Relaxed structures: R-3m RbHoS2(11-20) on Pnma GeSe(100)

2 cells of RbHoS2(11-20) on 6 of GeSe(100), with [2-201] along [021]; the film is strained by −0.4% and −1.6% in the plane and +0.5% along its normal. The learned potential PET-MAD placed the film on the substrate, for up to three pairs of terminations. DFT then relaxed up to 6 Å on each side of the interface, with the rest of the substrate held and the rest of the film rigid, and the same atoms of each slab alone.

The interface (60 Ge, 18 Ho, 18 Rb, 36 S and 60 Se atoms), relaxed in r2SCAN+rVV10:
192
Lattice="7.5709 4.5711 0 -7.5709 9.1422 0 0 0 57.6" pbc="T T F"
Ge -0.952 2.819 6.711
Ge 2.833 2.819 6.711
Ge -4.737 7.391 6.711
Ge -0.952 7.391 6.711
Ge 2.833 7.39 6.711
Ge -0.952 11.962 6.711
Se -2.842 4.536 6.923
Se 0.943 4.536 6.923
Se 4.729 4.536 6.923
Se -6.628 9.107 6.923
Se -2.842 9.107 6.923
Se 0.943 9.107 6.923
Se -0.948 2.262 9.184
Se 2.837 2.262 9.184
Se -4.734 6.833 9.184
Se -0.948 6.833 9.184
Se 2.837 6.833 9.184
Se -0.948 11.404 9.184
Ge -2.841 5.123 9.399
Ge 0.944 5.123 9.399
Ge 4.729 5.123 9.399
Ge -6.627 9.694 9.399
Ge -2.841 9.694 9.399
Ge 0.944 9.694 9.399
Ge -0.946 4.04 12.227
Ge 2.839 4.04 12.227
Ge 6.625 4.04 12.227
Ge -4.732 8.611 12.227
Ge -0.946 8.611 12.227
Ge 2.839 8.611 12.227
Se 0.946 2.337 12.495
Se -2.839 6.908 12.495
Se 0.946 6.908 12.495
Se 4.732 6.908 12.495
Se -2.839 11.479 12.495
Se 0.946 11.479 12.495
Se -0.946 4.623 14.723
Se 2.839 4.623 14.723
Se 6.624 4.623 14.723
Se -4.732 9.194 14.723
Se -0.946 9.194 14.723
Se 2.839 9.194 14.723
Ge 0.946 1.754 14.991
Ge -2.839 6.325 14.991
Ge 0.946 6.325 14.991
Ge 4.732 6.325 14.991
Ge -2.839 10.896 14.991
Ge 0.946 10.896 14.991
Ge -0.946 2.817 17.679
Ge 2.839 2.817 17.679
Ge -4.732 7.388 17.679
Ge -0.946 7.388 17.679
Ge 2.839 7.388 17.679
Ge -0.946 11.959 17.679
Se -2.839 4.519 17.947
Se 0.946 4.519 17.947
Se 4.732 4.519 17.947
Se -6.624 9.091 17.947
Se -2.839 9.091 17.947
Se 0.946 9.091 17.947
Se -0.946 2.234 20.175
Se 2.839 2.234 20.175
Se -4.732 6.805 20.175
Se -0.946 6.805 20.175
Se 2.839 6.805 20.175
Se -0.946 11.376 20.175
Ge -2.839 5.103 20.443
Ge 0.946 5.103 20.443
Ge 4.732 5.103 20.443
Ge -6.624 9.674 20.443
Ge -2.839 9.674 20.443
Ge 0.946 9.674 20.443
Ge -0.946 4.04 23.131
Ge 2.839 4.04 23.131
Ge 6.625 4.04 23.131
Ge -4.732 8.611 23.131
Ge -0.946 8.611 23.131
Ge 2.839 8.611 23.131
Se 0.946 2.337 23.399
Se -2.839 6.908 23.399
Se 0.946 6.908 23.399
Se 4.732 6.908 23.399
Se -2.839 11.479 23.399
Se 0.946 11.479 23.399
Se -0.946 4.623 25.628
Se 2.839 4.623 25.628
Se 6.624 4.623 25.628
Se -4.732 9.194 25.628
Se -0.946 9.194 25.628
Se 2.839 9.194 25.628
Ge 0.946 1.754 25.895
Ge -2.839 6.325 25.895
Ge 0.946 6.325 25.895
Ge 4.732 6.325 25.895
Ge -2.839 10.896 25.895
Ge 0.946 10.896 25.895
Ge -4.627 7.465 28.5
Ge -0.884 12.071 28.526
Ge -0.645 3.002 28.634
Ge 2.839 3.026 28.724
Se -2.695 4.524 28.74
Ge 2.859 7.407 28.7
Se -6.517 9.147 28.715
Se 4.814 4.713 28.842
Se 1.028 4.723 29.037
Se -2.75 9.113 28.991
Se 0.901 9.069 29.092
Ge -0.935 7.316 29.418
Se -4.622 6.686 30.987
Se -0.905 11.591 31.042
Se 2.839 2.358 31.232
Ge -2.951 4.637 31.216
Se 3.067 7.117 31.204
Ge 4.804 5.223 31.272
Ge -6.39 9.458 31.321
Se -0.699 2.084 31.424
Ge 0.93 9.91 31.442
Ge -2.804 9.898 31.455
Se -1.051 7.32 32.03
Ge 0.377 5.381 32.768
Rb 3.726 4.077 34.134
Rb -3.763 6.858 34.103
S -1.34 4.472 34.301
S -6.156 9.104 34.266
Ho -0.049 2.077 34.432
S 1.534 6.625 34.446
Ho -0.049 8.873 34.364
S -1.476 11.027 34.365
Ho -0.009 12.329 36.146
S 6.039 5.51 36.232
Rb 3.839 7.861 36.175
S 1.508 10.064 36.205
S 1.457 3.196 36.299
S -1.468 7.764 36.314
Rb -3.803 10.037 36.271
Ho 0.021 5.509 36.383
Ho 0.007 2.043 38.339
S -1.466 4.347 38.339
Rb 3.796 4.355 38.28
Rb -3.796 6.644 38.289
S 1.501 6.667 38.343
S -6.128 8.908 38.288
Ho 0.012 8.958 38.317
S -1.441 11.234 38.294
S 1.49 3.186 40.319
Ho 0.008 5.5 40.318
S 6.096 5.537 40.32
S -1.475 7.822 40.32
Rb 3.792 7.79 40.318
S 1.49 10.043 40.319
Rb -3.779 10.076 40.318
Ho 0.008 12.357 40.318
Ho 0.008 2.072 42.34
S -1.475 4.394 42.342
Rb 3.792 4.362 42.34
Rb -3.779 6.648 42.34
S 1.49 6.614 42.341
S -6.081 8.9 42.341
Ho 0.008 8.928 42.34
S -1.475 11.25 42.342
S 1.49 3.186 44.363
Ho 0.008 5.5 44.362
S 6.096 5.537 44.364
S -1.475 7.822 44.364
Rb 3.792 7.79 44.362
S 1.49 10.043 44.363
Rb -3.779 10.076 44.362
Ho 0.008 12.357 44.362
Ho 0.008 2.073 46.348
Ho 0.008 8.93 46.348
S -1.448 4.365 46.421
Rb 3.793 4.36 46.371
Rb -3.778 6.646 46.371
S 1.463 6.642 46.419
S -6.108 8.927 46.419
S -1.448 11.222 46.421
S 1.564 3.259 48.4
S 6.022 5.462 48.402
S -1.549 7.747 48.402
S 1.564 10.116 48.4
Rb 3.793 7.788 48.535
Rb -3.778 10.073 48.535
Ho 0.009 5.501 48.575
Ho 0.009 12.358 48.575
Ho 0.008 2.073 50.112
Ho 0.008 8.929 50.112
S -1.411 4.207 50.53
S 1.428 6.796 50.53
S -6.143 9.081 50.53
S -1.411 11.063 50.53
Rb 3.792 4.362 50.835
Rb -3.779 6.648 50.835

The strained slab of R-3m RbHoS2(11-20) alone (18 Ho, 18 Rb and 36 S atoms), relaxed in r2SCAN+rVV10:
72
Lattice="7.5709 4.5711 0 -7.5709 9.1422 0 0 0 30.24" pbc="T T F"
Rb 3.825 4.374 6.649
Rb -3.746 6.659 6.649
S -1.36 4.216 6.976
S 1.441 6.812 6.976
S -6.13 9.098 6.976
S -1.36 11.073 6.976
Ho 0.04 2.086 7.406
Ho 0.04 8.943 7.406
Ho 0.04 5.514 8.904
Ho 0.04 12.371 8.904
Rb 3.825 7.8 8.951
Rb -3.745 10.086 8.951
S 1.581 3.267 9.092
S 6.071 5.477 9.091
S -1.5 7.762 9.091
S 1.581 10.124 9.092
Ho 0.04 2.086 11.143
S -1.403 4.379 11.06
Rb 3.826 4.372 11.099
Rb -3.745 6.658 11.099
S 1.484 6.65 11.06
S -6.087 8.936 11.06
Ho 0.04 8.942 11.143
S -1.403 11.236 11.06
S 1.523 3.198 13.098
Ho 0.041 5.512 13.097
S 6.128 5.549 13.099
S -1.442 7.834 13.099
Rb 3.825 7.803 13.098
Rb -3.746 10.088 13.098
S 1.523 10.055 13.098
Ho 0.041 12.369 13.097
Ho 0.04 2.084 15.119
S -1.442 4.406 15.121
Rb 3.825 4.374 15.12
S 1.523 6.627 15.12
Rb -3.746 6.66 15.12
S -6.048 8.912 15.12
Ho 0.041 8.941 15.119
S -1.442 11.262 15.121
S 1.523 3.198 17.142
Ho 0.041 5.512 17.141
S 6.128 5.549 17.143
S -1.442 7.834 17.143
Rb 3.825 7.803 17.142
Rb -3.746 10.088 17.142
S 1.523 10.055 17.142
Ho 0.041 12.369 17.141
Ho 0.041 2.085 19.127
Ho 0.041 8.942 19.127
S -1.415 4.378 19.201
Rb 3.826 4.372 19.151
Rb -3.745 6.657 19.151
S 1.496 6.654 19.198
S -6.075 8.939 19.198
S -1.415 11.234 19.201
S 1.597 3.271 21.179
S 6.055 5.473 21.182
S -1.516 7.759 21.182
S 1.597 10.128 21.179
Rb 3.825 7.8 21.314
Rb -3.745 10.085 21.314
Ho 0.042 5.513 21.354
Ho 0.042 12.37 21.354
Ho 0.041 2.085 22.891
Ho 0.041 8.941 22.891
S -1.378 4.218 23.309
S 1.461 6.808 23.309
S -6.11 9.093 23.309
S -1.378 11.075 23.309
Rb 3.824 4.374 23.614
Rb -3.746 6.66 23.614
